Relaxed point defects in Mg2ZnO3 (P-3m1)

Each is one defect in a periodic cell, named by the atoms that it adds and removes. Nearby atoms may have rearranged, and its site needn't be the most stable one. Unless it was free, the lattice is the bulk crystal's, which may come from another functional.

One O vacancy (Mg32O47Zn16, charge +2), loosely relaxed in r2SCAN:
95
Lattice="8.9737 5.181 0 1.4956 7.7714 -7.3067 1.4956 7.7714 7.3067" pbc="T T T"
O 7.468 11.208 -6.062
O 2.984 8.631 -6.03
Mg 2.999 6.894 -4.882
Mg 4.491 9.498 -4.875
Mg 7.473 9.506 -4.853
Mg 5.963 12.077 -4.869
Mg 8.962 12.07 -4.891
Mg 10.464 14.676 -4.863
O 4.519 7.751 -3.68
O 8.972 10.367 -3.66
O 7.436 12.926 -3.686
O 2.999 5.197 -3.646
O 2.948 10.336 -3.592
O 5.966 10.349 -3.646
O 4.468 12.942 -3.646
O 10.464 12.993 -3.602
O 9.006 15.518 -3.601
Mg 3.122 8.555 -2.555
Mg 8.835 13.735 -2.564
Mg 10.468 16.559 -2.554
Mg 4.503 6.031 -2.452
Mg 6.004 8.626 -2.452
Mg 7.459 11.207 -2.452
Mg 5.958 13.806 -2.454
Mg 1.495 6.049 -2.445
Mg 8.982 8.632 -2.448
Mg 4.481 11.221 -2.442
O 1.495 4.332 -1.253
O 4.488 4.317 -1.263
O 5.977 6.912 -1.267
O 8.978 6.909 -1.26
O 2.947 6.979 -1.261
O 4.407 9.496 -1.257
O 7.474 9.505 -1.262
O 2.953 12.021 -1.256
O 5.976 12.083 -1.259
O 9.007 12.157 -1.268
O 4.493 14.671 -1.262
O 7.553 14.674 -1.268
O 9.014 17.195 -1.262
Zn 1.489 2.586 0.004
Zn 4.468 2.609 0.004
Zn 3 5.151 0.002
Zn 5.99 5.184 -0.002
Zn 8.967 5.19 0
Zn 4.496 7.761 -0.006
Zn 7.485 7.756 0
Zn 8.968 10.332 0.003
Zn 6.011 10.362 0.004
Zn 4.51 12.977 0.006
Zn 7.477 12.951 -0.008
Zn 5.954 15.553 0.004
Zn 10.467 18.143 -0.006
Zn 1.501 7.648 0.077
Zn 3.11 10.429 0.087
Zn 8.866 15.606 0.077
O 4.467 6.042 1.245
O 2.97 8.658 1.202
O 7.499 11.238 1.246
O 6.007 13.828 1.249
O 9.023 13.843 1.188
O 10.478 16.374 1.2
O 2.974 3.443 1.273
O 1.5 6.028 1.271
O 7.47 6.038 1.273
O 5.983 8.639 1.26
O 8.967 8.631 1.276
O 4.519 11.243 1.281
O 2.997 13.811 1.26
O 7.466 16.416 1.273
Mg 1.499 4.321 2.431
Mg 5.961 6.904 2.416
Mg 7.471 9.512 2.424
Mg 6 12.098 2.446
Mg 8.977 12.095 2.446
Mg 7.488 14.678 2.447
Mg 10.481 14.685 2.442
Mg 2.995 6.899 2.454
Mg 4.507 9.501 2.461
Mg 3.004 12.102 2.461
O 1.507 7.781 3.636
O 4.491 7.766 3.646
O 3.003 10.368 3.642
O 8.973 10.398 3.627
O 7.494 12.96 3.638
O 8.988 15.547 3.636
O 6.001 10.36 3.661
Mg 1.501 6.067 4.855
Mg 2.996 8.642 4.859
Mg 5.985 8.631 4.862
Mg 4.489 11.226 4.861
Mg 7.477 11.245 4.855
Mg 8.985 13.821 4.855
O 8.976 12.08 6.04
O 4.501 9.491 6.055

One interstitial Mg atom (Mg33O48Zn16, charge +2), loosely relaxed in r2SCAN:
97
Lattice="8.9737 5.181 0 1.4956 7.7714 -7.3067 1.4956 7.7714 7.3067" pbc="T T T"
O 3.021 8.688 -6.047
O 7.459 11.273 -6.019
Mg 5.976 12.113 -4.877
Mg 10.48 14.711 -4.862
Mg 2.991 6.976 -4.806
Mg 4.49 9.546 -4.822
Mg 7.473 9.534 -4.841
Mg 8.964 12.141 -4.836
O 2.979 10.385 -3.656
O 5.982 10.382 -3.661
O 7.489 12.991 -3.675
O 2.995 5.214 -3.618
O 1.505 7.814 -3.638
O 4.502 7.824 -3.613
O 7.504 7.814 -3.634
O 8.971 10.384 -3.635
Mg 5.996 13.856 -2.662
Mg 2.997 8.66 -2.45
Mg 4.465 11.222 -2.485
Mg 7.501 11.222 -2.471
Mg 8.977 13.831 -2.463
Mg 10.434 16.415 -2.476
Mg 1.521 6.07 -2.434
Mg 4.506 6.081 -2.426
Mg 5.989 8.671 -2.422
Mg 8.974 8.654 -2.414
O 5.978 11.993 -1.401
O 2.932 12.064 -1.382
O 3.019 6.934 -1.25
O 9.022 12.084 -1.315
O 8.935 17.266 -1.269
O 1.513 4.337 -1.247
O 4.509 4.344 -1.243
O 6.006 6.937 -1.245
O 8.996 6.919 -1.237
O 4.459 9.525 -1.229
O 7.491 9.52 -1.238
O 7.39 14.613 -1.173
O 4.548 14.674 -1.217
O 10.422 14.672 -1.238
Zn 5.81 13.437 -0.293
Zn 1.475 2.647 0.019
Zn 4.447 2.676 0.013
Zn 3.01 5.207 0.008
Zn 5.988 5.242 0.013
Zn 8.98 5.228 0.031
Zn 1.653 7.769 0.006
Zn 4.543 7.792 0.007
Zn 7.489 7.802 0.013
Zn 2.928 10.237 -0.018
Zn 9.007 10.321 0
Zn 5.992 10.384 -0.007
Zn 8.972 15.584 0.021
Zn 10.221 18.195 -0.012
Zn 8.015 12.867 0.105
Mg 6.011 15.805 0.078
Zn 3.713 12.662 0.189
O 10.525 16.49 1.229
O 2.979 3.496 1.267
O 1.476 6.108 1.252
O 4.489 6.089 1.263
O 7.485 6.088 1.264
O 3.01 8.675 1.295
O 5.992 8.699 1.264
O 8.965 8.68 1.28
O 4.505 11.281 1.293
O 7.484 11.321 1.253
O 9.046 13.908 1.347
O 7.498 16.464 1.256
O 2.967 13.913 1.364
O 6.012 13.98 1.428
Mg 1.485 4.356 2.449
Mg 2.99 6.95 2.432
Mg 6.006 6.962 2.415
Mg 7.477 9.549 2.448
Mg 4.506 9.54 2.46
Mg 9.006 12.123 2.53
Mg 5.996 12.163 2.484
Mg 7.516 14.749 2.515
Mg 10.503 14.727 2.492
Mg 2.967 12.115 2.583
O 2.985 5.221 3.624
O 4.499 7.814 3.647
O 1.525 7.797 3.695
O 7.458 7.794 3.671
O 3.003 10.392 3.676
O 5.99 10.407 3.653
O 8.962 10.397 3.652
O 7.508 12.994 3.69
Mg 5.975 8.675 4.848
Mg 1.501 6.066 4.861
Mg 3.004 8.674 4.875
Mg 4.505 11.25 4.886
Mg 7.476 11.262 4.855
Mg 8.994 13.846 4.897
O 4.501 9.517 6.057
O 8.998 12.08 6.087

One interstitial Mg atom (Mg33O48Zn16, charge +1, atomic moments summing to 0.8 μB), relaxed in r2SCAN:
97
Lattice="8.9737 5.181 0 1.4956 7.7714 -7.3067 1.4956 7.7714 7.3067" pbc="T T T"
Zn 1.538 7.789 -7.283
O 3.052 8.661 -6.065
O 7.452 11.304 -5.967
Mg 10.506 14.709 -4.875
Mg 3.038 6.959 -4.84
Mg 4.515 9.543 -4.849
Mg 7.487 9.546 -4.828
Mg 5.999 12.142 -4.842
Mg 8.998 12.138 -4.826
O 3.02 10.377 -3.691
O 3.04 5.234 -3.586
O 1.53 7.807 -3.645
O 4.524 7.81 -3.647
O 7.506 7.811 -3.627
O 6.012 10.401 -3.643
O 8.994 10.407 -3.586
O 7.521 13.006 -3.645
Mg 3.023 8.656 -2.511
Mg 4.533 11.259 -2.479
Mg 6.046 13.876 -2.499
Mg 10.492 16.445 -2.485
Mg 1.53 6.107 -2.393
Mg 4.527 6.09 -2.437
Mg 6.019 8.674 -2.441
Mg 8.983 8.663 -2.386
Mg 7.518 11.261 -2.433
Mg 8.996 13.863 -2.447
O 3.037 12.127 -1.52
O 6.017 6.95 -1.266
O 4.544 9.51 -1.293
O 6.059 12.12 -1.3
O 9.011 12.128 -1.253
O 10.471 14.691 -1.295
O 4.57 14.765 -1.26
O 8.958 17.302 -1.31
O 1.532 4.358 -1.235
O 4.546 4.352 -1.231
O 8.997 6.94 -1.238
O 3.032 6.969 -1.232
O 7.5 9.536 -1.238
O 7.494 14.729 -1.228
Zn 3.021 9.916 -0.114
Zn 4.941 13.199 -0.108
Zn 10.031 18.434 -0.122
Zn 1.493 2.624 0.018
Zn 4.4 2.644 0.029
Zn 3.008 5.213 0.021
Zn 5.98 5.313 0.015
Zn 1.489 7.723 0.024
Zn 4.573 7.745 0.014
Zn 7.514 7.815 0.013
Zn 6.005 10.413 0.011
Zn 8.985 10.38 0.02
Zn 7.621 13.009 0.01
Zn 9.033 15.611 0.016
Mg 6.057 15.654 0.009
Zn 2.97 12.145 0.38
O 7.497 11.294 1.25
O 7.499 16.465 1.25
O 3.002 3.503 1.274
O 1.519 6.076 1.269
O 4.518 6.089 1.272
O 7.501 6.079 1.258
O 3.028 8.623 1.33
O 6 8.681 1.257
O 8.989 8.672 1.264
O 4.528 11.288 1.336
O 6.07 13.932 1.291
O 9.036 13.864 1.274
O 3.029 13.88 1.365
O 10.469 16.431 1.377
Mg 7.498 9.546 2.435
Mg 1.513 4.357 2.452
Mg 3.023 6.938 2.46
Mg 6.024 6.959 2.453
Mg 4.52 9.54 2.472
Mg 9.008 12.131 2.454
Mg 6.025 12.16 2.459
Mg 7.533 14.74 2.465
Mg 10.507 14.707 2.488
Mg 3.024 12.135 2.732
O 3.046 5.241 3.625
O 7.502 7.812 3.645
O 8.979 10.417 3.613
O 1.533 7.812 3.671
O 4.529 7.821 3.657
O 3.026 10.394 3.721
O 6.004 10.414 3.654
O 7.511 13.007 3.651
Mg 1.538 6.1 4.843
Mg 7.492 11.282 4.784
Mg 3.024 8.683 4.878
Mg 6.008 8.673 4.851
Mg 4.539 11.25 4.919
Mg 9.009 13.863 4.866
O 8.999 12.17 6.01
O 4.52 9.525 6.07

One interstitial Zn atom (Mg32O48Zn17, charge +2), loosely relaxed in r2SCAN:
97
Lattice="8.9737 5.181 0 1.4956 7.7714 -7.3067 1.4956 7.7714 7.3067" pbc="T T T"
Zn 1.495 7.771 -7.303
Zn 4.497 9.51 -6.941
O 3.01 8.645 -6.015
O 7.533 11.258 -5.979
Mg 2.993 6.902 -4.823
Mg 7.488 9.511 -4.845
Mg 5.997 12.093 -4.846
Mg 8.997 12.102 -4.837
Mg 10.466 14.683 -4.823
Mg 4.49 9.501 -4.58
O 7.468 7.783 -3.66
O 8.977 10.366 -3.651
O 4.49 12.939 -3.659
O 7.484 12.955 -3.651
O 2.989 5.178 -3.643
O 1.501 7.774 -3.643
O 4.487 7.766 -3.607
O 2.986 10.365 -3.606
O 5.995 10.37 -3.6
O 8.971 15.542 -3.644
Mg 8.952 8.645 -2.52
Mg 5.981 13.791 -2.521
Mg 1.497 6.045 -2.444
Mg 4.484 6.05 -2.439
Mg 2.968 8.622 -2.393
Mg 6.002 8.629 -2.399
Mg 4.489 11.246 -2.399
Mg 7.486 11.231 -2.443
Mg 8.977 13.816 -2.446
Mg 10.474 16.4 -2.439
O 1.493 4.327 -1.28
O 4.485 4.335 -1.287
O 5.98 6.914 -1.262
O 8.944 6.886 -1.287
O 2.995 12.083 -1.259
O 8.977 12.091 -1.27
O 4.455 14.665 -1.287
O 7.488 14.672 -1.282
O 8.991 17.26 -1.288
O 2.985 6.9 -1.247
O 4.493 9.502 -1.242
O 7.508 9.49 -1.23
O 5.989 12.119 -1.231
O 10.459 14.676 -1.246
Zn 1.025 2.84 -0.118
Zn 5.97 15.019 -0.118
Zn 2.993 5.188 0.003
Zn 6.04 5.288 0.011
Zn 1.498 7.772 0.007
Zn 4.45 7.774 0.016
Zn 7.356 7.787 0.024
Zn 2.976 10.326 0.016
Zn 5.968 10.355 0.023
Zn 8.933 10.457 0.015
Zn 4.442 12.843 0.025
Zn 7.538 12.877 0.013
Zn 8.984 15.54 0.002
Zn 10.597 18.134 0.014
O 4.498 6.023 1.246
O 10.455 16.43 1.246
O 2.999 3.443 1.298
O 1.488 6.025 1.251
O 7.508 6.068 1.264
O 2.973 8.623 1.263
O 5.966 8.633 1.271
O 8.935 8.656 1.337
O 4.475 11.212 1.271
O 7.474 11.225 1.272
O 3.028 13.832 1.265
O 5.982 13.775 1.335
O 8.953 13.822 1.251
O 7.473 16.425 1.294
Mg 2.985 6.898 2.433
Mg 4.471 9.489 2.445
Mg 10.46 14.68 2.432
Mg 1.493 4.324 2.474
Mg 5.98 6.909 2.454
Mg 7.461 9.506 2.463
Mg 2.99 12.088 2.455
Mg 5.98 12.073 2.462
Mg 8.981 12.094 2.452
Mg 7.482 14.676 2.473
O 4.478 7.748 3.625
O 2.968 10.367 3.625
O 5.989 10.367 3.633
O 10.458 12.946 3.649
O 8.981 10.365 3.657
O 7.484 12.959 3.657
Mg 1.489 6.038 4.849
Mg 2.973 8.625 4.811
Mg 5.985 8.629 4.826
Mg 4.483 11.23 4.828
Mg 7.503 11.241 4.786
Mg 8.965 13.813 4.848
O 4.471 9.488 5.845
O 8.95 12.075 6.067
Zn 6.457 10.634 7.189

One interstitial Zn atom (Mg32O48Zn17, charge +1, atomic moments summing to 0.8 μB), loosely relaxed in r2SCAN:
97
Lattice="8.9737 5.181 0 1.4956 7.7714 -7.3067 1.4956 7.7714 7.3067" pbc="T T T"
Zn 1.523 7.787 -7.296
Zn 4.501 9.513 -6.942
O 2.984 8.63 -5.96
O 7.546 11.266 -5.982
Mg 2.998 6.898 -4.824
Mg 7.486 9.514 -4.846
Mg 5.999 12.091 -4.845
Mg 9 12.104 -4.84
Mg 10.464 14.691 -4.824
Mg 4.488 9.499 -4.588
O 7.47 7.779 -3.654
O 8.974 10.368 -3.652
O 4.488 12.943 -3.652
O 7.484 12.951 -3.652
O 2.988 5.18 -3.645
O 1.496 7.771 -3.634
O 4.485 7.765 -3.593
O 2.984 10.363 -3.592
O 5.995 10.369 -3.587
O 8.971 15.541 -3.646
Mg 8.953 8.645 -2.516
Mg 5.982 13.793 -2.515
Mg 1.497 6.047 -2.444
Mg 4.483 6.052 -2.44
Mg 2.966 8.621 -2.388
Mg 6.001 8.627 -2.399
Mg 4.489 11.247 -2.399
Mg 7.486 11.231 -2.44
Mg 8.978 13.816 -2.445
Mg 10.475 16.398 -2.439
O 1.478 4.347 -1.296
O 4.502 4.355 -1.307
O 5.979 6.915 -1.26
O 8.924 6.892 -1.302
O 2.996 12.081 -1.258
O 8.976 12.091 -1.27
O 4.451 14.644 -1.302
O 7.496 14.651 -1.294
O 9.016 17.264 -1.305
O 2.983 6.897 -1.241
O 4.49 9.5 -1.24
O 7.5 9.494 -1.235
O 5.99 12.109 -1.234
O 10.455 14.676 -1.241
Zn 1.049 2.826 -0.116
Zn 5.968 15.05 -0.114
Zn 2.996 5.152 0.01
Zn 6.042 5.278 0.008
Zn 1.497 7.772 0.007
Zn 4.451 7.768 0.016
Zn 7.37 7.784 0.022
Zn 2.969 10.33 0.016
Zn 5.969 10.355 0.021
Zn 8.939 10.448 0.011
Zn 4.445 12.856 0.022
Zn 7.534 12.887 0.011
Zn 8.954 15.561 0.01
Zn 10.586 18.14 0.01
O 4.5 6.03 1.248
O 10.462 16.428 1.248
O 1.486 6.034 1.253
O 7.5 6.069 1.269
O 2.975 8.625 1.263
O 5.964 8.635 1.268
O 8.92 8.667 1.329
O 4.475 11.21 1.267
O 7.475 11.226 1.268
O 3.024 13.825 1.27
O 5.983 13.757 1.328
O 8.96 13.815 1.255
O 7.492 16.4 1.348
O 2.991 3.474 1.354
Mg 2.985 6.896 2.43
Mg 4.472 9.489 2.449
Mg 8.981 12.093 2.447
Mg 10.457 14.681 2.43
Mg 1.487 4.324 2.474
Mg 5.982 6.909 2.454
Mg 7.463 9.506 2.459
Mg 2.991 12.089 2.454
Mg 5.98 12.074 2.459
Mg 7.479 14.67 2.473
O 4.478 7.738 3.609
O 2.959 10.371 3.61
O 6 10.373 3.617
O 10.458 12.946 3.641
O 8.983 10.368 3.655
O 7.489 12.958 3.655
Mg 1.487 6.039 4.849
Mg 2.97 8.623 4.811
Mg 5.988 8.628 4.828
Mg 4.483 11.231 4.829
Mg 7.505 11.241 4.791
Mg 8.966 13.812 4.848
O 4.471 9.486 5.778
O 8.962 12.082 6.062
Zn 6.437 10.624 7.187

O in place of one Mg atom (Mg31O49Zn16, charge +2), loosely relaxed in r2SCAN:
96
Lattice="8.9737 5.181 0 1.4956 7.7714 -7.3067 1.4956 7.7714 7.3067" pbc="T T T"
Zn 10.466 12.948 -7.296
O 3.096 8.597 -6.155
O 7.483 11.234 -6.049
Mg 7.489 9.495 -4.851
Mg 6.004 12.089 -4.857
Mg 2.953 6.935 -4.83
Mg 4.469 9.5 -4.844
Mg 9.018 12.112 -4.834
O 4.478 7.774 -3.661
O 5.994 10.369 -3.654
O 7.489 12.961 -3.659
O 1.502 7.652 -3.589
O 7.467 7.761 -3.648
O 8.968 10.342 -3.646
O 3.081 10.412 -3.59
O 4.517 12.966 -3.643
Mg 4.467 6.044 -2.459
Mg 2.949 8.632 -2.501
Mg 5.963 8.643 -2.468
Mg 8.964 8.634 -2.451
Mg 7.49 11.237 -2.463
Mg 5.999 13.828 -2.454
Mg 9.031 13.82 -2.521
Mg 10.473 16.38 -2.462
Mg 1.502 6.028 -2.444
Mg 4.542 11.247 -2.392
O 5.957 6.891 -1.291
O 4.501 9.495 -1.253
O 3 12.102 -1.256
O 8.964 12.128 -1.269
O 10.468 14.685 -1.268
O 8.976 17.279 -1.255
O 1.463 4.31 -1.215
O 4.495 4.321 -1.232
O 2.988 6.898 -1.237
O 8.965 6.926 -1.208
O 7.505 9.491 -1.218
O 6.012 12.101 -1.247
O 4.505 14.7 -1.246
O 7.446 14.715 -1.238
Zn 1.595 2.565 -0.093
Zn 7.361 7.736 -0.108
Zn 8.969 10.505 -0.088
Zn 5.94 5.146 -0.027
Zn 2.972 5.195 0.014
Zn 1.505 7.806 -0.015
Zn 4.454 7.777 -0.011
Zn 3 10.368 -0.014
Zn 5.982 10.363 0.013
Zn 4.487 12.955 0.019
Zn 7.482 12.966 -0.009
Zn 6.015 15.507 -0.012
Zn 9.002 15.544 -0.012
Zn 7.501 18.122 0.012
Zn 10.479 18.127 0.005
O 4.502 6.034 1.247
O 7.386 6.015 1.157
O 7.455 16.407 1.239
O 2.941 3.437 1.259
O 1.465 5.972 1.265
O 2.993 8.62 1.262
O 6.037 8.609 1.257
O 7.511 11.15 1.262
O 4.495 11.216 1.261
O 2.996 13.831 1.256
O 5.984 13.818 1.255
O 8.971 13.798 1.252
O 10.467 16.403 1.257
O 8.974 8.337 1.41
O 8.98 7.218 2.117
Mg 2.993 6.912 2.449
Mg 4.472 9.499 2.446
Mg 2.989 12.085 2.449
Mg 8.973 12.068 2.439
Mg 7.473 14.675 2.444
Mg 10.463 14.679 2.44
Mg 1.572 4.332 2.526
Mg 5.997 6.91 2.463
Mg 7.409 9.51 2.524
Mg 5.973 12.089 2.45
O 4.478 7.782 3.645
O 8.979 10.324 3.636
O 7.474 12.934 3.641
O 7.392 7.822 3.726
O 2.98 10.354 3.667
O 5.966 10.372 3.667
O 4.489 12.93 3.661
O 10.463 12.94 3.658
Mg 2.981 8.627 4.846
Mg 4.486 11.236 4.842
Mg 8.962 13.799 4.839
Mg 1.502 6.042 4.873
Mg 5.946 8.658 4.89
Mg 7.479 11.221 4.865
O 4.491 9.504 6.027
O 8.962 12.096 6.048

O in place of one Mg atom (Mg31O49Zn16, charge -2), loosely relaxed in r2SCAN:
96
Lattice="8.9737 5.181 0 1.4956 7.7714 -7.3067 1.4956 7.7714 7.3067" pbc="T T T"
Zn 5.96 10.329 -7.272
O 3.233 8.571 -6.16
O 7.439 11.14 -6.024
Mg 2.949 7.003 -4.868
Mg 5.989 12.09 -4.851
Mg 4.439 9.513 -4.845
Mg 7.475 9.48 -4.849
Mg 9.006 12.029 -4.765
O 1.491 7.644 -3.566
O 4.491 7.777 -3.646
O 8.973 10.328 -3.637
O 3.098 10.422 -3.568
O 5.995 10.355 -3.634
O 7.438 12.927 -3.57
O 4.489 12.964 -3.636
Mg 4.479 6.061 -2.461
Mg 2.947 8.663 -2.516
Mg 9.014 13.837 -2.521
Mg 10.473 16.352 -2.517
Mg 1.525 6.031 -2.422
Mg 5.972 8.639 -2.443
Mg 9.007 8.644 -2.447
Mg 4.501 11.232 -2.419
Mg 7.469 11.225 -2.423
Mg 5.98 13.804 -2.425
O 9.04 6.947 -1.358
O 1.537 4.337 -1.285
O 4.499 4.322 -1.283
O 5.999 6.915 -1.265
O 7.463 9.508 -1.291
O 4.492 14.66 -1.293
O 10.467 14.677 -1.261
O 3.013 6.914 -1.246
O 4.5 9.492 -1.228
O 2.995 12.102 -1.228
O 5.976 12.082 -1.232
O 8.968 12.085 -1.234
O 7.473 14.674 -1.236
O 8.992 17.284 -1.246
Zn 5.891 5.133 -0.096
Zn 2.954 5.17 0.032
Zn 1.526 7.793 -0.001
Zn 4.501 7.751 0.014
Zn 7.542 7.9 -0.036
Zn 3.004 10.37 -0.011
Zn 5.991 10.368 0.029
Zn 9.012 10.441 -0.012
Zn 4.503 12.958 0.029
Zn 7.491 12.958 0.017
Zn 3.138 15.532 -0.04
Zn 6.071 15.532 -0.011
Zn 9.007 15.557 -0.001
Zn 10.46 18.157 0.014
Zn 1.419 2.543 0.117
O 8.181 6.449 1.113
O 9.04 8.874 1.146
O 3.006 3.46 1.273
O 4.394 6.049 1.28
O 1.511 6.11 1.281
O 5.99 8.626 1.273
O 3.004 8.662 1.274
O 4.495 11.229 1.273
O 7.459 11.248 1.28
O 2.991 13.826 1.273
O 5.997 13.785 1.281
O 8.987 13.822 1.271
O 7.544 16.382 1.285
O 10.499 16.4 1.274
O 6.945 5.734 1.41
Mg 7.538 9.413 2.438
Mg 4.502 9.514 2.449
Mg 3.013 12.092 2.447
Mg 8.977 12.084 2.447
Mg 7.478 14.681 2.45
Mg 1.486 4.266 2.461
Mg 2.974 6.913 2.457
Mg 5.949 6.962 2.542
Mg 5.991 12.092 2.459
Mg 10.48 14.683 2.451
O 3.016 10.375 3.635
O 1.497 7.775 3.655
O 4.458 7.785 3.669
O 7.365 7.828 3.74
O 5.986 10.381 3.653
O 8.981 10.36 3.66
O 4.506 12.944 3.652
O 7.495 12.959 3.665
O 8.98 15.541 3.655
Mg 7.492 11.209 4.847
Mg 1.496 6.031 4.863
Mg 3.016 8.657 4.859
Mg 5.986 8.666 4.886
Mg 4.498 11.23 4.875
Mg 9.002 13.832 4.878
O 4.524 9.523 6.023
O 8.99 12.1 6.042

O in place of one Mg atom (Mg31O49Zn16, charge -4), loosely relaxed in r2SCAN:
96
Lattice="8.9737 5.181 0 1.4956 7.7714 -7.3067 1.4956 7.7714 7.3067" pbc="T T T"
Zn 5.849 10.241 -7.224
O 3.834 8.623 -6.127
O 7.466 11.183 -6.059
O 10.482 13.766 -5.937
Mg 2.846 7.313 -5.013
Mg 9.127 12.486 -5.031
Mg 6.023 12.157 -4.899
Mg 7.582 9.555 -4.825
Mg 4.593 9.603 -4.727
O 4.505 7.822 -3.633
O 7.498 7.783 -3.63
O 8.992 10.335 -3.609
O 3.112 10.437 -3.561
O 6.041 10.411 -3.621
O 7.458 12.994 -3.633
O 1.493 7.682 -3.487
Mg 1.504 6.041 -2.457
Mg 4.438 6.087 -2.501
Mg 2.968 8.667 -2.485
Mg 7.518 11.26 -2.469
Mg 5.966 13.807 -2.462
Mg 9.011 13.854 -2.51
Mg 10.468 16.358 -2.527
Mg 6.015 8.643 -2.392
Mg 8.979 8.651 -2.365
Mg 4.509 11.257 -2.401
O 5.928 6.917 -1.357
O 4.463 4.305 -1.317
O 1.508 4.388 -1.282
O 8.963 6.927 -1.297
O 7.467 9.565 -1.282
O 5.974 12.116 -1.257
O 4.475 14.666 -1.319
O 7.488 14.667 -1.299
O 10.463 14.706 -1.255
O 9.002 17.282 -1.276
O 2.993 6.936 -1.243
O 4.494 9.515 -1.227
O 2.988 12.103 -1.247
O 8.949 12.118 -1.227
Zn 6.123 15.439 -0.15
Zn 5.783 5.06 -0.132
Zn 2.88 5.133 0.031
Zn 4.555 7.677 0.017
Zn 1.523 7.758 -0.002
Zn 6.031 10.3 0.019
Zn 8.965 10.345 -0.036
Zn 3.028 10.357 0.016
Zn 7.494 12.918 0.017
Zn 9.06 15.557 0.009
Zn 10.429 18.101 0.036
Zn 4.502 12.927 0.055
Zn 7.639 7.448 0.326
Zn 1.22 2.211 0.471
O 6.67 6.025 1.141
O 8.948 8.793 1.192
O 2.999 13.717 1.24
O 6.022 13.757 1.242
O 3.021 3.497 1.322
O 1.41 6.076 1.297
O 4.185 6.074 1.273
O 2.954 8.666 1.287
O 5.923 8.678 1.299
O 4.499 11.22 1.279
O 7.442 11.234 1.289
O 8.986 13.808 1.271
O 7.805 16.408 1.291
O 10.568 16.396 1.292
Mg 7.48 9.448 2.438
Mg 8.933 12.092 2.438
Mg 7.451 14.741 2.412
Mg 1.472 4.269 2.451
Mg 2.898 6.934 2.458
Mg 5.877 7.001 2.526
Mg 4.459 9.53 2.452
Mg 3.01 12.138 2.486
Mg 5.957 12.114 2.455
Mg 10.455 14.705 2.465
O 5.979 10.384 3.641
O 8.959 10.354 3.645
O 7.471 12.963 3.636
O 2.977 5.206 3.68
O 4.423 7.793 3.668
O 7.352 7.84 3.715
O 2.99 10.37 3.671
O 4.498 12.925 3.672
O 10.44 12.965 3.665
Mg 1.476 6.007 4.827
Mg 7.456 11.203 4.837
Mg 2.997 8.686 4.892
Mg 5.989 8.686 4.864
Mg 4.459 11.232 4.902
Mg 8.937 13.854 4.861
O 4.548 9.51 5.962
O 8.96 12.065 5.96
Zn 10.429 12.773 7.117

O in place of one Mg atom (Mg31O49Zn16, charge +1, atomic moments summing to 0.9 μB), relaxed in r2SCAN:
96
Lattice="8.9737 5.181 0 1.4956 7.7714 -7.3067 1.4956 7.7714 7.3067" pbc="T T T"
O 3.138 8.556 -6.188
O 7.466 11.199 -6.041
Mg 6.001 12.086 -4.859
Mg 9.012 12.135 -4.86
Mg 2.957 6.937 -4.845
Mg 4.453 9.503 -4.839
Mg 7.49 9.499 -4.849
O 4.477 7.775 -3.671
O 7.492 12.966 -3.663
O 1.505 7.671 -3.604
O 8.971 10.344 -3.642
O 3.115 10.431 -3.557
O 6.005 10.36 -3.646
O 4.517 12.974 -3.633
Mg 1.503 6.034 -2.453
Mg 4.466 6.047 -2.46
Mg 2.957 8.644 -2.508
Mg 5.964 8.636 -2.462
Mg 7.49 11.235 -2.467
Mg 6.001 13.824 -2.46
Mg 9.032 13.823 -2.529
Mg 10.485 16.386 -2.469
Mg 8.966 8.628 -2.443
Mg 4.538 11.24 -2.391
O 4.484 4.314 -1.253
O 5.948 6.901 -1.314
O 8.961 12.13 -1.275
O 10.466 14.693 -1.274
O 8.977 17.278 -1.254
O 1.464 4.305 -1.212
O 2.978 6.899 -1.243
O 8.973 6.923 -1.221
O 4.502 9.489 -1.236
O 7.507 9.482 -1.214
O 3.01 12.107 -1.235
O 6.014 12.097 -1.247
O 4.512 14.695 -1.25
O 7.447 14.715 -1.23
Zn 1.596 2.541 -0.081
Zn 7.363 7.697 -0.083
Zn 8.97 10.497 -0.086
Zn 5.928 5.14 -0.028
Zn 2.976 5.189 0.018
Zn 8.936 5.202 0.036
Zn 1.509 7.803 -0.021
Zn 4.461 7.764 -0.013
Zn 3.007 10.369 -0.009
Zn 5.987 10.351 0.016
Zn 4.484 12.96 0.022
Zn 7.486 12.959 -0.002
Zn 6.017 15.496 -0.023
Zn 9.013 15.55 -0.014
Zn 7.495 18.123 0.009
Zn 10.468 18.138 0
O 7.347 5.98 1.12
O 8.976 13.796 1.249
O 7.457 16.385 1.234
O 2.951 3.432 1.265
O 1.456 5.976 1.266
O 4.462 6.04 1.26
O 2.982 8.623 1.259
O 6.022 8.612 1.262
O 4.49 11.212 1.269
O 7.51 11.153 1.263
O 2.993 13.825 1.26
O 5.995 13.788 1.261
O 10.463 16.396 1.259
O 8.983 8.438 1.428
O 8.956 7.33 2.184
Mg 2.995 6.909 2.447
Mg 6.014 6.901 2.437
Mg 4.472 9.487 2.443
Mg 5.975 12.087 2.448
Mg 8.974 12.067 2.444
Mg 7.474 14.664 2.446
Mg 10.465 14.674 2.442
Mg 1.576 4.328 2.537
Mg 7.404 9.512 2.521
Mg 2.986 12.09 2.451
O 4.48 7.778 3.648
O 8.977 10.327 3.64
O 7.476 12.933 3.642
O 1.493 7.761 3.654
O 7.384 7.827 3.73
O 2.981 10.357 3.663
O 5.964 10.377 3.661
O 4.489 12.932 3.66
O 8.967 15.535 3.651
Mg 2.985 8.627 4.848
Mg 4.487 11.235 4.848
Mg 8.963 13.799 4.845
Mg 1.498 6.041 4.876
Mg 5.95 8.661 4.884
Mg 7.483 11.22 4.865
O 4.497 9.508 6.014
O 8.982 12.082 6.024
